Relaxed structures: R-3m Sb2Te2Se(0001) on Fm-3m PrN(100)

7 cells of Sb2Te2Se(0001) on 8 of PrN(100), with [10-10] along [011]; the film is strained by +1.2% and +0.1% in the plane and −0.5% along its normal. The learned potential PET-MAD placed the film on the substrate, for up to three pairs of terminations. DFT then relaxed up to 6 Å on each side of the interface, with the rest of the substrate held and the rest of the film rigid, and the same atoms of each slab alone.

The interface (72 N, 72 Pr, 42 Sb, 21 Se and 42 Te atoms), relaxed in r2SCAN+rVV10:
249
Lattice="-7.3572 0 0 -3.6786 -14.7145 0 0 0 64.8" pbc="T T F"
Pr -11.034 -14.713 6.875
Pr -7.356 -14.713 6.875
Pr -7.356 -11.034 6.875
Pr -3.677 -11.034 6.875
Pr -7.356 -7.356 6.875
Pr -3.677 -7.356 6.875
Pr -7.356 -3.677 6.875
Pr -3.677 -3.677 6.875
N -9.201 -12.884 6.984
N -5.522 -12.884 6.984
N -9.201 -9.205 6.984
N -5.522 -9.205 6.984
N -5.522 -5.526 6.984
N -1.843 -5.526 6.984
N -5.522 -1.848 6.984
N -1.843 -1.848 6.984
N -7.36 -14.712 9.35
N -3.681 -14.712 9.35
N -7.36 -11.034 9.35
N -3.681 -11.034 9.35
N -7.36 -7.355 9.35
N -3.681 -7.355 9.35
N -7.36 -3.676 9.35
N -3.681 -3.676 9.35
Pr -9.195 -12.875 9.441
Pr -5.516 -12.875 9.441
Pr -9.195 -9.197 9.441
Pr -5.516 -9.197 9.441
Pr -5.516 -5.518 9.441
Pr -1.838 -5.518 9.441
Pr -5.516 -1.84 9.441
Pr -1.838 -1.84 9.441
N -9.197 -12.875 12.073
N -5.518 -12.875 12.073
Pr -7.357 -11.036 12.073
Pr -3.679 -11.036 12.073
N -9.197 -9.197 12.073
N -5.518 -9.197 12.073
Pr -7.357 -7.357 12.073
Pr -3.679 -7.357 12.073
N -5.518 -5.518 12.073
N -1.839 -5.518 12.073
Pr -7.357 -3.679 12.073
Pr -3.679 -3.679 12.073
N -5.518 -1.839 12.073
N -1.839 -1.839 12.073
Pr -3.679 0 12.073
Pr 0 0 12.073
Pr -9.197 -12.875 14.675
Pr -5.518 -12.875 14.675
N -7.357 -11.036 14.675
N -3.679 -11.036 14.675
Pr -9.197 -9.197 14.675
Pr -5.518 -9.197 14.675
N -7.357 -7.357 14.675
N -3.679 -7.357 14.675
Pr -5.518 -5.518 14.675
Pr -1.839 -5.518 14.675
N -7.357 -3.679 14.675
N -3.679 -3.679 14.675
Pr -5.518 -1.839 14.675
Pr -1.839 -1.839 14.675
N -3.679 0 14.675
N 0 0 14.675
N -9.197 -12.875 17.276
N -5.518 -12.875 17.276
Pr -7.357 -11.036 17.276
Pr -3.679 -11.036 17.276
N -9.197 -9.197 17.276
N -5.518 -9.197 17.276
Pr -7.357 -7.357 17.276
Pr -3.679 -7.357 17.276
N -5.518 -5.518 17.276
N -1.839 -5.518 17.276
Pr -7.357 -3.679 17.276
Pr -3.679 -3.679 17.276
N -5.518 -1.839 17.276
N -1.839 -1.839 17.276
Pr -3.679 0 17.276
Pr 0 0 17.276
Pr -9.197 -12.875 19.877
Pr -5.518 -12.875 19.877
N -7.357 -11.036 19.877
N -3.679 -11.036 19.877
Pr -9.197 -9.197 19.877
Pr -5.518 -9.197 19.877
N -7.357 -7.357 19.877
N -3.679 -7.357 19.877
Pr -5.518 -5.518 19.877
Pr -1.839 -5.518 19.877
N -7.357 -3.679 19.877
N -3.679 -3.679 19.877
Pr -5.518 -1.839 19.877
Pr -1.839 -1.839 19.877
N -3.679 0 19.877
N 0 0 19.877
N -9.197 -12.875 22.478
N -5.518 -12.875 22.478
Pr -7.357 -11.036 22.478
Pr -3.679 -11.036 22.478
N -9.197 -9.197 22.478
N -5.518 -9.197 22.478
Pr -7.357 -7.357 22.478
Pr -3.679 -7.357 22.478
N -5.518 -5.518 22.478
N -1.839 -5.518 22.478
Pr -7.357 -3.679 22.478
Pr -3.679 -3.679 22.478
N -5.518 -1.839 22.478
N -1.839 -1.839 22.478
Pr -3.679 0 22.478
Pr 0 0 22.478
N -7.356 -14.712 25.141
Pr -9.184 -12.875 25.095
Pr -5.506 -12.876 25.095
N -7.357 -11.032 25.134
N -3.677 -11.039 25.14
Pr -9.189 -9.2 25.093
Pr -5.504 -9.2 25.093
N -7.36 -7.355 25.129
N -3.68 -7.359 25.143
Pr -5.505 -5.519 25.091
Pr -1.836 -5.519 25.092
N -7.36 -3.682 25.13
N -3.681 -3.679 25.143
Pr -5.504 -1.838 25.093
Pr -1.833 -1.838 25.092
N 0 -0.004 25.132
N -9.293 -12.924 27.505
N -5.612 -12.831 27.505
N -9.288 -9.226 27.502
N -5.616 -9.152 27.503
N -5.614 -5.513 27.508
N -1.932 -5.522 27.5
N -5.616 -1.881 27.504
N -1.93 -1.817 27.502
Pr -7.335 -7.351 27.64
Pr -7.338 -3.683 27.64
Pr -7.312 -14.691 27.664
Pr -3.633 -11.061 27.663
Pr -7.318 -11.014 27.656
Pr -3.637 -7.373 27.664
Pr -3.638 -3.669 27.665
Pr -7.321 -0.02 27.652
Te -5.198 -5.579 30.5
Te -5.185 -9.795 30.628
Te -5.186 -1.363 30.603
Te -5.191 -13.98 30.7
Te -8.866 -11.886 30.689
Te -8.873 -7.691 30.722
Te -1.515 -3.468 30.725
Sb -7.694 -9.833 32.433
Sb -7.672 -5.583 32.384
Sb -0.333 -1.329 32.422
Sb -7.718 -14.061 32.46
Sb -4.034 -11.812 32.459
Sb -4.052 -7.617 32.453
Sb -4.05 -3.521 32.455
Se -2.692 -5.577 34.142
Se -10.006 -14.006 34.227
Se -6.331 -11.868 34.223
Se -2.677 -9.781 34.188
Se -6.313 -7.665 34.226
Se -6.31 -3.486 34.226
Se -2.683 -1.382 34.175
Sb -5.117 -13.986 35.987
Sb -8.795 -11.884 35.987
Sb -5.117 -9.782 35.987
Sb -8.795 -7.68 35.987
Sb -5.117 -5.577 35.987
Sb -1.438 -3.475 35.987
Sb -5.117 -1.373 35.987
Te -7.563 -13.988 37.712
Te -3.884 -11.886 37.712
Te -7.563 -9.784 37.712
Te -3.884 -7.682 37.712
Te -7.563 -5.58 37.712
Te -3.884 -3.478 37.712
Te -7.563 -1.375 37.712
Te -10.026 -13.985 40.813
Te -6.348 -11.883 40.813
Te -2.669 -9.781 40.813
Te -6.348 -7.679 40.813
Te -2.669 -5.577 40.813
Te -6.348 -3.475 40.813
Te -2.669 -1.373 40.813
Sb -5.117 -13.986 42.537
Sb -8.796 -11.884 42.537
Sb -5.117 -9.782 42.537
Sb -8.796 -7.68 42.537
Sb -5.117 -5.577 42.537
Sb -1.438 -3.475 42.537
Sb -5.117 -1.373 42.537
Se -7.567 -13.987 44.308
Se -3.889 -11.884 44.308
Se -7.567 -9.783 44.308
Se -3.889 -7.68 44.308
Se -7.567 -5.578 44.308
Se -3.889 -3.476 44.308
Se -7.567 -1.374 44.308
Sb -10.022 -13.986 46.08
Sb -6.343 -11.884 46.08
Sb -2.664 -9.782 46.08
Sb -6.343 -7.68 46.08
Sb -2.664 -5.577 46.08
Sb -6.343 -3.475 46.08
Sb -2.664 -1.373 46.08
Te -5.111 -13.988 47.805
Te -8.789 -11.886 47.805
Te -5.11 -9.784 47.805
Te -8.789 -7.682 47.805
Te -5.11 -5.58 47.805
Te -1.432 -3.478 47.805
Te -5.111 -1.375 47.805
Te -7.574 -13.985 50.906
Te -3.895 -11.883 50.906
Te -7.574 -9.781 50.906
Te -3.895 -7.679 50.906
Te -7.574 -5.577 50.906
Te -3.895 -3.475 50.906
Te -7.574 -1.373 50.906
Sb -10.022 -13.986 52.63
Sb -6.343 -11.884 52.63
Sb -2.665 -9.782 52.63
Sb -6.343 -7.68 52.63
Sb -2.665 -5.577 52.63
Sb -6.343 -3.475 52.63
Sb -2.665 -1.373 52.63
Se -5.102 -13.985 54.41
Se -8.78 -11.883 54.41
Se -5.102 -9.781 54.41
Se -8.78 -7.678 54.41
Se -5.102 -5.577 54.41
Se -1.423 -3.474 54.41
Se -5.102 -1.372 54.41
Sb -7.555 -13.985 56.195
Sb -3.877 -11.883 56.195
Sb -7.555 -9.78 56.195
Sb -3.877 -7.678 56.195
Sb -7.555 -5.576 56.195
Sb -3.877 -3.474 56.195
Sb -7.555 -1.372 56.195
Te -9.997 -13.989 57.908
Te -6.319 -11.887 57.908
Te -2.64 -9.785 57.908
Te -6.319 -7.683 57.908
Te -2.64 -5.581 57.908
Te -6.319 -3.479 57.908
Te -2.64 -1.377 57.908

The strained slab of R-3m Sb2Te2Se(0001) alone (42 Sb, 21 Se and 42 Te atoms), relaxed in r2SCAN+rVV10:
105
Lattice="-7.3572 0 0 -3.6786 -14.7145 0 0 0 40.32" pbc="T T F"
Te -5.179 -13.987 6.56
Te -8.858 -11.885 6.56
Te -5.179 -9.783 6.56
Te -8.858 -7.681 6.56
Te -5.179 -5.579 6.56
Te -1.501 -3.477 6.56
Te -5.179 -1.375 6.56
Sb -7.623 -13.985 8.272
Sb -3.945 -11.883 8.272
Sb -7.623 -9.781 8.272
Sb -3.945 -7.679 8.272
Sb -7.623 -5.577 8.272
Sb -3.945 -3.475 8.272
Sb -7.623 -1.373 8.272
Se -10.07 -13.987 10.058
Se -6.391 -11.884 10.058
Se -2.713 -9.782 10.058
Se -6.391 -7.68 10.058
Se -2.713 -5.578 10.058
Se -6.391 -3.476 10.058
Se -2.713 -1.374 10.058
Sb -5.16 -13.988 11.838
Sb -8.838 -11.886 11.838
Sb -5.16 -9.784 11.838
Sb -8.838 -7.681 11.838
Sb -5.16 -5.579 11.838
Sb -1.481 -3.477 11.838
Sb -5.159 -1.375 11.838
Te -7.606 -13.99 13.564
Te -3.927 -11.888 13.564
Te -7.606 -9.786 13.564
Te -3.927 -7.683 13.564
Te -7.606 -5.581 13.564
Te -3.927 -3.479 13.564
Te -7.606 -1.377 13.564
Te -10.069 -13.987 16.664
Te -6.39 -11.885 16.664
Te -2.712 -9.783 16.664
Te -6.39 -7.681 16.664
Te -2.712 -5.579 16.664
Te -6.39 -3.477 16.664
Te -2.712 -1.375 16.664
Sb -5.16 -13.988 18.388
Sb -8.838 -11.885 18.388
Sb -5.16 -9.783 18.388
Sb -8.838 -7.681 18.388
Sb -5.16 -5.579 18.388
Sb -1.481 -3.477 18.388
Sb -5.16 -1.375 18.388
Se -7.61 -13.988 20.16
Se -3.931 -11.886 20.16
Se -7.61 -9.784 20.16
Se -3.931 -7.682 20.16
Se -7.61 -5.58 20.16
Se -3.931 -3.478 20.16
Se -7.61 -1.376 20.16
Sb -10.064 -13.988 21.931
Sb -6.386 -11.886 21.931
Sb -2.707 -9.784 21.931
Sb -6.386 -7.681 21.931
Sb -2.707 -5.579 21.931
Sb -6.386 -3.477 21.931
Sb -2.707 -1.375 21.931
Te -5.153 -13.99 23.657
Te -8.832 -11.888 23.657
Te -5.153 -9.786 23.657
Te -8.832 -7.683 23.657
Te -5.153 -5.581 23.657
Te -1.475 -3.479 23.657
Te -5.153 -1.377 23.657
Te -7.616 -13.987 26.758
Te -3.938 -11.885 26.758
Te -7.616 -9.783 26.758
Te -3.938 -7.681 26.758
Te -7.616 -5.579 26.758
Te -3.938 -3.477 26.758
Te -7.616 -1.375 26.758
Sb -10.065 -13.988 28.481
Sb -6.386 -11.885 28.481
Sb -2.707 -9.783 28.481
Sb -6.386 -7.681 28.481
Sb -2.707 -5.579 28.481
Sb -6.386 -3.477 28.481
Sb -2.707 -1.375 28.481
Se -5.144 -13.987 30.262
Se -8.823 -11.884 30.262
Se -5.144 -9.782 30.262
Se -8.823 -7.68 30.262
Se -5.144 -5.578 30.262
Se -1.466 -3.476 30.262
Se -5.144 -1.374 30.262
Sb -7.598 -13.986 32.047
Sb -3.919 -11.884 32.047
Sb -7.598 -9.782 32.047
Sb -3.919 -7.68 32.047
Sb -7.598 -5.578 32.047
Sb -3.919 -3.476 32.047
Sb -7.598 -1.374 32.047
Te -10.04 -13.991 33.76
Te -6.362 -11.889 33.76
Te -2.683 -9.787 33.76
Te -6.361 -7.685 33.76
Te -2.683 -5.583 33.76
Te -6.361 -3.481 33.76
Te -2.683 -1.379 33.76
